Relaxed surfaces of CZr2In2 (P-3m1)

Miller indices refer to the conventional cell with roughly a = 3.4 Å, c = 10.1 Å. A slab's termination, or an adsorbate's site, needn't be the most stable one. Unless it was free, the lattice is the bulk crystal's, which may come from another functional.

A (01-13) slab (6 C, 12 In and 12 Zr atoms), relaxed in r2SCAN:
30
Lattice="3.4028 0 0 -1.7014 13.0778 0 0 0 27.9044" pbc="T T F"
In 0 4.019 7.564
Zr 1.701 1.576 8.547
C 1.701 13.056 8.579
Zr 0 11.607 8.796
In 1.701 8.878 8.992
In 1.701 5.92 9.427
Zr 0 3.52 10.668
C 1.701 1.961 10.796
Zr 0 0.39 10.917
In 0 7.864 11.581
In 0 10.852 11.634
Zr 1.701 5.512 12.735
C 0 3.96 12.921
Zr 1.701 2.393 13.06
In 1.701 13.011 13.943
In 1.701 10.028 13.962
Zr 0 7.568 14.845
C 1.701 6.001 14.984
Zr 0 4.449 15.17
In 1.701 2.097 16.324
In 0 12.186 16.27
Zr 1.701 9.571 16.988
C 0 8 17.108
Zr 1.701 6.441 17.236
In 0 4.041 18.478
In 0 1.083 18.912
Zr 0 11.431 19.109
C 1.701 9.983 19.326
Zr 0 8.385 19.357
In 1.701 5.942 20.34
